Relaxed structures from a DFT study of interstitial O in a stack of amorphous HfO2 between Pt(111) electrodes

They can include metastable forms and reference structures, such as a clean host or a free molecule. Learned potentials proposed many of the starting structures, and made any amorphous part.

A periodic cell (Hf46O93Pt75), relaxed in r2SCAN:
214
Lattice="10.0476 0 0 0.3865 10.0402 0 -0.5314 -0.224 28.2501" pbc="T T T"
Pt 1.008 5.297 0.005
Pt 1.611 7.991 0.037
Pt 4.274 8.566 0.03
Pt 4.633 1.296 0.138
Pt 2.772 3.239 0.111
Pt 5.415 3.899 0.098
Pt 3.571 5.93 0.202
Pt 8.954 1.492 2.121
Pt 8.607 8.896 2.066
Pt 7.091 3.552 2.222
Pt 7.861 6.217 2.158
Pt 5.891 8.196 2.217
Pt 6.275 0.86 2.257
Pt 9.788 4.193 2.268
Pt 0.458 6.858 2.264
Pt 1.224 9.549 2.319
Pt 3.526 0.142 2.367
Pt 1.597 2.163 2.368
Pt 4.315 2.866 2.42
Pt 2.403 4.872 2.45
Pt 5.129 5.545 2.395
Pt 3.139 7.558 2.439
Pt 7.864 0.351 4.442
Pt 5.935 2.386 4.493
Pt 8.624 3.062 4.474
Pt 6.738 5.096 4.5
Pt 7.472 7.745 4.46
Pt 10.123 8.427 4.548
Pt 5.509 9.73 4.506
Pt 0.462 1.104 4.563
Pt 3.164 1.765 4.606
Pt 1.237 3.83 4.636
Pt 3.957 4.482 4.644
Pt 9.39 5.763 4.556
Pt 4.736 7.119 4.615
Pt 1.982 6.486 4.746
Pt 2.737 9.115 4.699
Pt 4.793 1.26 6.713
Pt 7.503 1.965 6.713
Pt 5.589 3.958 6.704
Pt 7.122 9.327 6.737
Pt 9.404 0.007 6.839
Pt 2.805 3.391 6.837
Pt 8.262 4.696 6.813
Pt 6.309 6.657 6.797
Pt 9.013 7.375 6.823
Pt 2.037 0.684 6.877
Pt 0.1 2.707 6.856
Pt 3.59 6.05 6.941
Pt 4.37 8.684 6.87
Pt 0.864 5.364 7.059
Pt 1.597 8.054 7.083
Pt 4.434 2.824 8.916
Pt 6.363 0.877 9.048
Pt 7.148 3.494 9.04
Pt 5.277 5.501 9.026
Pt 3.695 0.275 9.127
Pt 1.712 2.315 9.111
Pt 7.872 6.335 9.127
Pt 5.993 8.299 9.117
Pt 9.01 1.57 9.182
Pt 2.433 4.995 9.245
Pt 3.275 7.692 9.222
Pt 9.741 4.27 9.314
Pt 8.636 8.976 9.298
Pt 1.329 9.74 9.299
Pt 0.461 7.011 9.37
O 5.314 4.735 10.977
O 2.867 5.126 11.282
O 3.26 7.858 11.291
O 0.97 0.15 11.405
O 9.291 4.297 11.362
Hf 3.851 3.171 11.461
O 10.016 6.84 11.486
Hf 4.828 6.648 11.68
Hf 8.946 0.804 11.795
Hf 7.184 4.09 11.802
O 3.762 1.038 11.862
O 7.164 -0.084 12.139
Hf 7.975 7.909 12.111
Hf 1.416 8.201 12.07
O 5.867 8.323 12.053
Hf 0.98 4.945 12.249
O 6.968 6.073 12.295
O 7.916 2.358 12.505
O 2.125 3.142 12.532
O 5.395 3.07 12.723
O 9.677 9.008 12.967
Hf 5.254 0.133 13.091
Hf 2.016 1.174 13.186
O 0.063 1.699 13.209
O 1.76 6.567 13.37
O 4.652 6.402 13.634
O 2.252 9.103 13.709
O 7.271 4.195 14.013
O 0.099 4.455 14.015
O 7.953 7.545 14.085
O 3.89 1.556 14.279
Hf 8.805 2.77 14.408
O 4.706 9.067 14.506
O 6.433 0.947 14.56
Hf 6.558 6.057 14.63
Hf 3.243 7.517 14.704
Hf 5.533 2.801 14.799
Hf 9.453 8.869 15.131
O 1.668 1.28 15.228
O 8.91 0.915 15.366
O 5.079 4.536 15.59
Hf 0.786 5.302 15.792
O 2.722 5.746 15.826
O 0.407 7.219 15.824
Hf 3.33 0.342 15.976
O 7.267 2.812 16.132
O 9.762 3.392 16.227
O 7.862 5.877 16.241
O 5.526 6.961 16.203
O 7.831 8.89 16.217
O 3.018 8.478 16.447
O 4.955 1.55 16.655
Hf 7.028 0.757 16.828
O 0.612 9.463 16.823
Hf 0.407 1.451 16.921
Hf 4.298 5.574 17.288
Hf 8.111 4.264 17.418
O 2.321 1.011 17.607
Hf 7.033 7.502 17.631
O 0.339 5.283 17.795
O 8.684 1.193 17.92
Hf 1.117 7.87 17.958
O 3.216 3.885 18.11
O 5.948 4.259 18.068
O 6.409 9.341 18.147
O 9.069 7.839 18.328
Hf 4.753 2.538 18.503
O 2.627 6.359 18.47
O 0.743 2.575 18.758
O 5.148 6.77 18.782
O 7.64 5.943 18.879
O 6.552 1.635 18.957
O 8.348 3.697 19.272
Hf 1.556 4.42 19.305
O 4.099 0.906 19.421
O 2.611 8.905 19.486
Hf 2.094 1.079 19.641
Hf 8.597 1.792 19.906
O 0.794 7.46 19.965
Hf 5.858 -0.099 20.127
O 0.15 0.373 20.066
Hf 6.485 4.689 20.145
Hf 8.914 6.946 20.209
Hf 3.617 7.165 20.175
O 4.856 3.493 20.321
O 7.314 8.142 20.626
O 2.276 2.855 20.771
O 0.071 5.218 20.9
O 2.614 5.373 20.899
O 7.519 0.6 21.174
O 4.914 8.604 21.177
O 5.069 5.841 21.334
O 7.282 3.219 21.364
Hf 1.183 8.972 21.355
O 7.685 5.763 21.535
O 9.606 2.415 21.648
O 2.301 0.412 21.723
O 5.088 1.031 21.708
Hf 3.789 3.902 21.99
O 2.554 7.647 22.06
O 9.812 7.774 22.223
Hf 6.278 7.238 22.254
Hf 8.884 4.219 22.354
Hf 1.316 6.033 22.498
Hf 6.708 1.762 22.735
Hf 1.118 1.866 22.767
Hf 3.93 -0.15 22.887
O 0.921 3.994 23.025
O 0.358 -0.068 23.192
O 5.428 3.48 23.226
O 2.983 2.495 23.321
O 2.962 5.213 23.592
O 7.405 8.301 23.628
O 9.471 5.732 23.699
O 4.9 8.114 23.694
O 7.9 3.264 23.941
O 5.38 0.778 24.035
O 8.064 0.778 24.008
O 6.4 5.946 23.959
Hf 9.239 8.903 24.074
O 2.943 0.248 24.805
O 0.626 2.311 24.807
Hf 2.283 3.784 24.844
O 0.769 7.688 24.931
Hf 6.151 4.257 24.988
Hf 6.047 7.624 25.295
Hf 8.755 1.993 25.465
O 4.162 3.293 25.643
Hf 9.532 5.973 25.616
Hf 4.702 1.234 25.787
Hf 2.014 9.091 25.775
O 9.481 -0.029 25.925
O 8.161 7.475 25.91
O 6.618 2.185 26.023
O 8.13 4.445 26.063
O 1.143 4.928 26.074
O 6.084 9.472 26.221
O 5.569 5.882 26.252
O 3.615 8.039 26.274
Pt 8.917 -0.179 27.977
Pt 8.39 7.279 28.031
Pt 6.938 1.859 28.11
Pt 7.853 4.504 28.133
Pt 1.518 0.391 28.208
Pt -0.368 2.413 28.179
Pt 5.712 6.274 28.234
Pt 6.428 9.185 28.191

A periodic cell (Hf46O93Pt75), relaxed in r2SCAN:
214
Lattice="10.0476 0 0 0.3865 10.0402 0 -0.5314 -0.224 28.2501" pbc="T T T"
Pt 9.013 7.3 0.041
Pt 7.045 9.306 0.037
Pt 9.775 9.916 0.015
Pt 4.556 1.172 0.137
Pt 5.372 3.778 0.11
Pt 6.245 6.412 0.092
Pt 3.548 5.833 0.153
Pt 8.932 1.481 2.245
Pt 9.744 4.152 2.177
Pt 6.227 0.84 2.28
Pt 1.536 2.091 2.322
Pt 7.019 3.519 2.258
Pt 7.791 6.151 2.284
Pt 0.449 6.793 2.341
Pt 5.836 8.149 2.255
Pt 8.526 8.843 2.294
Pt 3.457 0.079 2.359
Pt 4.228 2.792 2.396
Pt 2.345 4.786 2.357
Pt 5.049 5.472 2.414
Pt 3.119 7.493 2.363
Pt 1.176 9.454 2.369
Pt 7.783 0.357 4.536
Pt 5.85 2.373 4.513
Pt 8.561 3.07 4.491
Pt 6.633 5.051 4.55
Pt 5.449 9.713 4.501
Pt 0.392 1.074 4.589
Pt 3.086 1.721 4.593
Pt 1.161 3.789 4.574
Pt 3.859 4.428 4.626
Pt 9.314 5.727 4.599
Pt 4.661 7.081 4.613
Pt 7.382 7.707 4.56
Pt 10.052 8.394 4.644
Pt 1.923 6.439 4.692
Pt 2.672 9.066 4.664
Pt 4.71 1.248 6.714
Pt 5.485 3.933 6.743
Pt 7.419 1.952 6.753
Pt 2.717 3.343 6.818
Pt 8.163 4.661 6.841
Pt 6.22 6.629 6.831
Pt 4.301 8.662 6.829
Pt 7.042 9.316 6.786
Pt 9.322 -0.011 6.897
Pt 1.954 0.648 6.856
Pt 0.02 2.688 6.861
Pt 3.508 6.014 6.91
Pt 8.924 7.352 6.898
Pt 0.776 5.341 7.012
Pt 1.526 8.02 7.06
Pt 4.331 2.795 8.959
Pt 3.602 0.242 9.079
Pt 6.26 0.846 9.077
Pt 1.626 2.289 9.108
Pt 7.046 3.467 9.095
Pt 5.185 5.469 9.063
Pt 5.898 8.259 9.133
Pt 8.91 1.553 9.222
Pt 2.359 4.952 9.162
Pt 7.779 6.29 9.163
Pt 3.178 7.664 9.17
Pt 9.662 4.235 9.296
Pt 1.222 9.726 9.285
Pt 0.365 6.981 9.367
Pt 8.534 8.953 9.361
O 5.282 4.778 11.083
O 2.78 5.027 11.158
O 3.267 7.863 11.222
O 0.926 0.185 11.338
O 9.288 4.306 11.355
Hf 3.86 3.175 11.522
O 9.966 6.874 11.5
Hf 4.873 6.746 11.65
Hf 7.187 4.14 11.835
Hf 8.987 0.865 11.853
O 3.751 1.065 11.956
Hf 1.403 8.248 11.973
Hf 7.977 8.001 12.144
O 5.873 8.407 12.106
O 7.172 0.019 12.216
Hf 0.988 4.961 12.228
O 7.013 6.147 12.327
O 7.968 2.426 12.577
O 5.459 3.004 12.739
O 2.208 3.207 12.696
O 9.681 9.046 12.965
Hf 5.274 0.207 13.137
O 1.893 6.578 13.165
O 0.149 1.742 13.27
Hf 2.114 1.206 13.372
O 4.648 6.457 13.61
O 2.27 9.134 13.601
O 7.271 4.274 14.024
O 0.082 4.593 14.028
O 7.842 7.734 14.176
O 4.003 1.558 14.376
Hf 8.863 2.867 14.416
O 4.656 9.086 14.53
Hf 6.549 6.128 14.637
Hf 3.176 7.533 14.598
O 6.394 0.882 14.751
Hf 5.588 2.886 14.84
O 0.751 7.364 15.127
Hf 9.378 8.965 15.152
O 8.904 0.957 15.321
O 1.869 1.252 15.383
O 5.083 4.61 15.599
O 2.712 5.734 15.808
Hf 0.804 5.286 15.865
O 7.359 2.909 16.117
Hf 3.722 0.23 16.175
O -0.156 3.381 16.176
O 5.469 7.005 16.176
O 7.817 5.969 16.282
O 3.12 8.345 16.467
O 0.366 7.134 16.561
O 8.006 8.921 16.592
O 4.947 1.911 16.678
O 0.566 9.477 16.723
Hf 7.017 0.861 16.824
Hf 0.498 1.448 16.906
Hf 4.237 5.661 17.244
Hf 8.251 4.376 17.445
O 5.742 9.536 17.458
O 2.195 0.479 17.733
Hf 6.796 7.627 17.653
O 8.749 1.32 17.889
O 0.217 5.09 17.851
Hf 1.714 8.403 17.972
O 6.053 4.404 18.105
O 3.286 4.025 18.152
Hf 4.837 2.773 18.523
O 0.994 2.648 18.629
O 2.543 6.449 18.591
O 5.107 6.857 18.75
O 6.57 1.573 18.855
O 7.814 6.157 18.901
O 4.111 1.095 19.35
O 8.33 3.72 19.297
Hf 1.497 4.571 19.393
O 0.319 7.963 19.519
O 7.407 8.562 19.463
Hf 2.146 1.265 19.677
O 2.779 8.881 19.676
O 0.246 0.487 19.935
Hf 8.617 1.79 19.904
Hf 5.771 0.046 20.079
Hf 6.625 4.725 20.158
Hf 3.728 7.113 20.3
O 4.976 3.561 20.398
Hf 8.743 7.265 20.437
O 2.338 2.989 20.798
O 0.137 5.371 20.884
O 2.666 5.444 21.018
O 7.454 0.692 21.124
O 5.077 8.565 21.208
Hf 1.249 9.019 21.211
O 5.136 5.872 21.334
O 7.343 3.25 21.41
O -0.298 2.515 21.511
O 7.69 5.813 21.56
O 2.326 0.5 21.652
O 5.057 1.065 21.719
Hf 3.817 3.951 22.06
O 0.025 7.675 22.1
O 2.629 7.731 22.073
O 7.766 8.314 22.219
Hf 8.966 4.233 22.351
Hf 6.206 7.143 22.478
Hf 1.358 6.109 22.7
O 0.094 0.071 22.774
Hf 6.659 1.81 22.773
Hf 1.167 1.89 22.758
Hf 3.896 -0.148 22.901
O 0.969 4.046 23.061
O 5.505 3.551 23.279
O 3.017 2.547 23.359
O 3.047 5.221 23.715
O 9.406 5.741 23.679
Hf 9.179 8.837 23.742
O 5.17 8.287 23.824
O 8.083 3.14 23.926
O 7.808 0.587 23.983
O 5.168 0.9 24.116
O 6.307 6.028 24.122
O 2.486 -0.005 24.356
O 0.891 7.542 24.595
O 0.707 2.274 24.776
Hf 2.297 3.765 24.934
Hf 6.144 4.275 25.111
O 8.065 7.735 25.154
Hf 8.895 1.712 25.356
O -0.341 -0.162 25.47
Hf 9.377 6.161 25.6
Hf 5.859 7.615 25.589
O 4.255 3.283 25.705
Hf 1.926 8.937 25.651
Hf 5.064 1.323 26.002
O 6.824 2.249 26.032
O 0.978 4.962 25.974
O 7.963 4.765 26.061
O 3.797 8.134 26.185
O 6.252 9.486 26.307
O 5.411 5.798 26.375
Pt -0.414 2.259 28.033
Pt 7.873 4.442 28.137
Pt 0.482 4.943 28.119
Pt 1.439 0.27 28.172
Pt 6.987 1.809 28.228
Pt 2.191 2.894 28.235
Pt 1.055 7.659 28.193
Pt 3.729 8.27 28.238

A periodic cell (Hf46O93Pt75), relaxed in r2SCAN:
214
Lattice="10.0476 0 0 0.3865 10.0402 0 -0.5314 -0.224 28.2501" pbc="T T T"
Pt 9.036 7.315 0.048
Pt 4.284 8.519 0.025
Pt 7.062 9.331 0.036
Pt 4.592 1.2 0.149
Pt 5.392 3.804 0.109
Pt 6.277 6.436 0.11
Pt 3.574 5.854 0.16
Pt 8.98 1.513 2.21
Pt 7.074 3.556 2.242
Pt 9.795 4.188 2.179
Pt 6.274 0.88 2.275
Pt 1.59 2.131 2.32
Pt 7.845 6.188 2.288
Pt 0.496 6.824 2.331
Pt 5.89 8.185 2.265
Pt 8.58 8.889 2.264
Pt 1.227 9.498 2.344
Pt 3.511 0.116 2.371
Pt 4.284 2.837 2.393
Pt 2.396 4.82 2.362
Pt 5.097 5.509 2.421
Pt 3.171 7.525 2.386
Pt 7.838 0.399 4.506
Pt 5.907 2.423 4.505
Pt 8.622 3.102 4.473
Pt 6.701 5.097 4.536
Pt 7.454 7.754 4.543
Pt 5.511 9.762 4.512
Pt 0.454 1.11 4.569
Pt 3.15 1.773 4.589
Pt 1.226 3.818 4.574
Pt 3.918 4.471 4.637
Pt 9.39 5.758 4.588
Pt 4.729 7.128 4.623
Pt 10.124 8.435 4.601
Pt 1.995 6.474 4.68
Pt 2.747 9.122 4.652
Pt 4.766 1.3 6.723
Pt 7.467 1.981 6.722
Pt 5.549 3.986 6.728
Pt 9.378 0.017 6.839
Pt 2.027 0.699 6.849
Pt 0.085 2.719 6.842
Pt 2.788 3.388 6.832
Pt 8.236 4.698 6.81
Pt 6.285 6.681 6.823
Pt 9 7.38 6.846
Pt 4.367 8.719 6.846
Pt 7.085 9.35 6.77
Pt 3.58 6.062 6.918
Pt 0.874 5.356 6.994
Pt 1.618 8.078 6.982
Pt 4.403 2.838 8.964
Pt 7.098 3.503 9.025
Pt 5.267 5.525 9.048
Pt 3.664 0.287 9.119
Pt 6.308 0.876 9.082
Pt 8.952 1.579 9.131
Pt 1.69 2.327 9.092
Pt 7.839 6.322 9.126
Pt 3.251 7.708 9.145
Pt 2.475 4.986 9.218
Pt 0.43 6.967 9.185
Pt 5.955 8.292 9.162
Pt 1.266 9.755 9.206
Pt 9.705 4.242 9.271
Pt 8.573 8.97 9.251
O 5.382 4.814 10.97
O 0.864 0.206 11.208
O 0.295 6.751 11.192
O 3.222 7.884 11.169
O 9.266 4.38 11.296
O 2.969 5.164 11.278
Hf 3.926 3.193 11.545
Hf 8.799 0.817 11.754
O 3.824 1.126 11.896
Hf 7.231 4.24 11.932
Hf 4.689 6.635 11.857
Hf 1.359 8.315 11.957
Hf 1.036 4.988 12.127
O 6.938 0.042 12.164
O 2.062 3.12 12.311
Hf 7.694 8.092 12.292
O 5.614 8.413 12.274
O 6.797 6.24 12.399
O 7.842 2.438 12.506
O 9.537 8.951 12.616
O 5.355 3.444 12.927
O -0.044 1.6 13.117
O 1.764 6.634 13.219
Hf 5.069 0.186 13.278
Hf 1.97 1.31 13.328
O 2.187 9.239 13.613
O 4.475 6.539 13.803
O 0.218 4.443 13.882
O 7.639 4.493 13.931
O 3.805 1.709 14.275
O 7.843 7.754 14.28
Hf 8.892 2.834 14.387
O 6.356 1.11 14.508
Hf 2.932 7.606 14.693
Hf 6.559 6.074 14.801
O 4.519 9.138 14.824
Hf 5.331 2.816 14.924
O 1.413 1.959 15.092
O 8.897 0.859 15.439
O 0.718 7.326 15.511
Hf 0.768 5.312 15.648
Hf 9.242 8.777 15.646
O 5.243 4.696 15.662
O 2.68 5.598 15.667
O 7.327 2.993 15.931
O 9.789 3.549 16.183
O 7.84 5.801 16.374
O 5.624 7.084 16.385
O 7.427 9.214 16.522
O 5.111 1.533 16.733
O 3.099 7.936 16.741
Hf 7.229 1.148 16.762
Hf 0.649 1.487 16.804
Hf 4.408 9.607 16.828
O 0.747 9.503 16.902
Hf 4.129 5.79 17.151
O 2.487 0.648 17.447
O 9.128 7.779 17.413
Hf 8.447 4.285 17.608
O 0.41 5.468 17.698
O 3.732 3.96 17.789
Hf 7.106 7.497 17.823
O 8.857 1.82 17.852
Hf 1.122 7.73 17.901
O 5.522 8.93 18.308
O 1.424 2.672 18.384
O 6.62 3.814 18.424
Hf 4.957 2.649 18.513
O 2.531 6.226 18.671
O 6.709 1.246 18.839
O 5.194 6.295 18.962
O 7.901 5.931 19.092
O 4.166 1.029 19.387
O 9.357 3.734 19.415
Hf 2.189 1.124 19.518
Hf 1.248 4.438 19.477
O 2.599 8.787 19.511
O 0.283 7.829 19.74
O 7.498 8.357 19.702
Hf 8.59 1.832 19.933
O 0.212 0.595 19.965
Hf 5.803 -0.134 20.107
Hf 6.345 4.901 20.177
O 4.788 3.561 20.343
Hf 3.609 7.046 20.263
Hf 8.719 7.145 20.738
O 2.115 2.855 20.82
O 2.511 5.359 21.035
O 0.038 5.446 21.101
O 7.488 0.629 21.181
O 7.333 3.259 21.156
Hf 1.225 9.012 21.195
O 4.995 8.51 21.26
O 4.92 5.83 21.505
O 2.351 0.419 21.603
O 5.07 1.032 21.696
O 7.483 5.755 21.695
O 9.526 2.396 21.773
Hf 3.716 3.921 22.033
O 2.561 7.67 22.019
O 0.003 7.727 22.251
Hf 8.888 4.212 22.37
O 7.696 8.248 22.405
Hf 6.057 7.145 22.547
Hf 1.157 1.842 22.683
Hf 6.675 1.813 22.673
Hf 1.316 6.092 22.752
Hf 3.897 -0.11 22.897
O 0.166 0.019 22.867
O 0.938 4.023 23.079
O 5.466 3.57 23.179
O 2.997 2.498 23.36
O 9.359 5.711 23.732
O 2.994 5.204 23.75
Hf 9.154 8.858 23.82
O 5.099 8.314 23.902
O 7.848 0.649 23.969
O 7.887 3.225 23.951
O 5.238 0.921 24.084
O 6.225 6.046 24.193
O 2.551 0.027 24.44
O 0.858 7.55 24.7
O 0.649 2.266 24.753
Hf 2.245 3.728 24.909
Hf 6.128 4.23 25.031
O 8.047 7.722 25.254
Hf 8.861 1.744 25.358
O -0.398 -0.141 25.584
Hf 9.35 6.145 25.628
Hf 5.821 7.595 25.642
O 4.252 3.266 25.666
Hf 1.92 8.971 25.677
Hf 5.017 1.309 25.955
O 0.965 4.939 26.014
O 6.797 2.208 26.083
O 7.945 4.723 26.085
O 3.758 8.114 26.237
O 6.221 9.489 26.317
O 5.416 5.763 26.428
Pt -0.386 2.285 28.056
Pt 7.878 4.452 28.144
Pt 0.499 4.951 28.12
Pt 1.477 0.299 28.183
Pt 6.99 1.824 28.21
Pt 2.224 2.916 28.231
Pt 1.089 7.674 28.238
Pt 9.277 9.712 28.209

A periodic cell (Hf46O93Pt75), relaxed in r2SCAN:
214
Lattice="10.0476 0 0 0.3865 10.0402 0 -0.5314 -0.224 28.2501" pbc="T T T"
Pt 4.542 1.325 0.115
Pt 2.683 3.285 0.11
Pt 5.324 3.934 0.057
Pt 0.904 5.319 0.051
Pt 1.495 8.001 0.072
Pt 4.142 8.631 0.067
Pt 3.475 5.973 0.203
Pt 8.907 1.519 2.141
Pt 7.809 6.261 2.123
Pt 8.553 8.927 2.057
Pt 6.218 0.896 2.228
Pt 7.039 3.591 2.182
Pt 5.819 8.225 2.201
Pt 9.73 4.223 2.291
Pt 0.405 6.898 2.31
Pt 1.174 9.586 2.341
Pt 3.467 0.188 2.385
Pt 1.545 2.202 2.382
Pt 4.266 2.904 2.403
Pt 5.075 5.578 2.366
Pt 2.35 4.903 2.471
Pt 3.081 7.59 2.47
Pt 7.828 0.372 4.425
Pt 7.442 7.77 4.439
Pt 5.905 2.415 4.471
Pt 8.585 3.084 4.471
Pt 6.709 5.123 4.466
Pt 5.484 9.757 4.495
Pt 0.435 1.136 4.586
Pt 3.141 1.8 4.611
Pt 3.933 4.51 4.641
Pt 9.358 5.793 4.558
Pt 4.715 7.142 4.612
Pt 10.096 8.459 4.572
Pt 1.204 3.858 4.661
Pt 2.712 9.143 4.721
Pt 1.958 6.512 4.777
Pt 4.785 1.274 6.705
Pt 7.492 1.978 6.7
Pt 5.582 3.973 6.689
Pt 7.111 9.339 6.723
Pt 9.39 0.019 6.848
Pt 2.797 3.408 6.846
Pt 8.248 4.708 6.801
Pt 6.303 6.668 6.786
Pt 9.001 7.386 6.83
Pt 2.028 0.701 6.89
Pt 0.088 2.724 6.878
Pt 3.587 6.065 6.947
Pt 4.366 8.699 6.872
Pt 0.853 5.381 7.074
Pt 1.589 8.072 7.104
Pt 4.444 2.827 8.911
Pt 6.371 0.876 9.036
Pt 7.155 3.493 9.039
Pt 5.284 5.5 9.024
Pt 3.704 0.275 9.128
Pt 1.724 2.311 9.126
Pt 7.879 6.329 9.123
Pt 6.004 8.3 9.109
Pt 9.014 1.564 9.189
Pt 3.29 7.687 9.23
Pt 9.75 4.257 9.318
Pt 2.447 4.99 9.251
Pt 8.644 8.971 9.302
Pt 1.343 9.732 9.314
Pt 0.47 7.003 9.381
O 5.331 4.726 10.977
O 2.884 5.118 11.288
O 3.281 7.851 11.302
O 0.991 0.141 11.413
O 9.305 4.289 11.369
Hf 3.869 3.162 11.46
O 10.029 6.83 11.493
Hf 4.847 6.637 11.682
Hf 8.965 0.791 11.797
Hf 7.202 4.077 11.8
O 3.782 1.026 11.864
Hf 7.995 7.895 12.111
Hf 1.433 8.189 12.072
O 5.888 8.31 12.058
O 7.57 9.942 12.141
Hf 0.997 4.933 12.251
O 6.985 6.059 12.3
O 7.935 2.344 12.506
O 2.145 3.131 12.535
O 5.415 3.057 12.721
O 9.697 8.996 12.969
Hf 5.274 0.12 13.089
Hf 2.039 1.162 13.187
O 0.084 1.687 13.213
O 1.777 6.555 13.373
O 4.672 6.391 13.638
O 2.263 9.089 13.717
O 7.292 4.179 14.013
O 0.119 4.444 14.02
O 7.98 7.528 14.087
O 3.914 1.544 14.281
Hf 8.827 2.754 14.407
O 4.723 9.055 14.507
O 6.456 0.931 14.561
Hf 6.584 6.042 14.625
Hf 3.259 7.505 14.703
Hf 5.559 2.785 14.795
Hf 9.484 8.85 15.13
O 1.694 1.265 15.231
O 8.934 0.896 15.37
O 5.103 4.52 15.589
Hf 0.812 5.287 15.795
O 2.748 5.727 15.823
O 0.439 7.204 15.835
Hf 3.355 0.327 15.977
O 7.297 2.797 16.133
O 9.792 3.368 16.224
O 7.894 5.86 16.236
O 5.56 6.943 16.207
O 7.866 8.87 16.222
O 3.046 8.461 16.453
O 4.981 1.534 16.652
Hf 7.057 0.74 16.825
O 0.644 9.449 16.824
Hf 0.432 1.434 16.921
Hf 4.325 5.556 17.28
Hf 8.151 4.251 17.412
O 2.345 0.999 17.613
Hf 7.061 7.486 17.628
O 0.348 5.242 17.797
O 8.713 1.16 17.929
Hf 1.151 7.87 17.97
O 3.238 3.869 18.107
O 5.972 4.243 18.063
O 6.426 9.324 18.135
O 9.108 7.824 18.334
Hf 4.775 2.517 18.496
O 2.639 6.342 18.462
O 0.754 2.543 18.772
O 5.165 6.752 18.778
O 6.576 1.616 18.949
O 7.673 5.925 18.871
O 8.37 3.674 19.269
Hf 1.581 4.393 19.299
O 4.121 0.889 19.422
O 2.632 8.887 19.486
Hf 2.115 1.061 19.65
Hf 8.632 1.77 19.91
O 0.826 7.448 19.991
Hf 5.879 -0.116 20.115
O 0.177 0.345 20.105
Hf 6.524 4.658 20.13
Hf 8.941 6.937 20.208
Hf 3.635 7.143 20.162
O 4.898 3.463 20.315
O 7.321 8.117 20.593
O 2.312 2.841 20.757
O 0.099 5.197 20.91
O 2.636 5.347 20.889
O 7.543 0.576 21.161
O 4.928 8.584 21.166
O 5.083 5.808 21.318
O 7.323 3.199 21.362
Hf 1.222 8.948 21.39
O 7.709 5.747 21.52
O 2.323 0.397 21.737
O 5.12 1.011 21.704
O 9.637 2.375 21.678
Hf 3.828 3.882 21.975
O 2.578 7.61 22.064
Hf 6.28 7.211 22.215
O 9.797 7.822 22.226
Hf 8.912 4.203 22.361
Hf 1.356 5.99 22.498
Hf 6.743 1.744 22.726
Hf 1.153 1.84 22.807
Hf 3.975 -0.161 22.899
O 0.932 3.959 23.053
O 5.462 3.463 23.221
O 3.012 2.494 23.304
O 0.528 -0.153 23.387
O 2.992 5.19 23.568
O 7.388 8.316 23.558
O 9.508 5.738 23.687
O 4.913 8.093 23.695
O 7.933 3.254 23.946
O 6.449 5.925 23.923
O 5.438 0.762 24.035
O 8.141 0.773 23.957
Hf 9.209 8.862 24.073
O 3.016 0.305 24.791
O 0.683 2.255 24.85
Hf 2.32 3.776 24.852
Hf 6.163 4.262 24.984
O 0.714 7.709 24.979
Hf 6.145 7.608 25.238
Hf 8.759 1.998 25.468
O 4.199 3.3 25.645
Hf 9.577 5.991 25.617
Hf 1.843 9.325 25.633
Hf 4.713 1.218 25.779
O 8.192 7.526 25.831
O 9.402 -0.009 25.953
O 6.649 2.162 26.009
O 1.181 4.943 26.012
O 8.108 4.492 26.055
O 5.518 5.924 26.194
O 5.986 9.414 26.213
O 3.223 8.153 26.38
Pt 8.827 -0.152 28.007
Pt 8.303 7.298 28.017
Pt 6.837 1.877 28.113
Pt 7.763 4.532 28.116
Pt 1.425 0.432 28.206
Pt 9.592 2.447 28.188
Pt 5.613 6.314 28.191
Pt 6.323 9.179 28.189
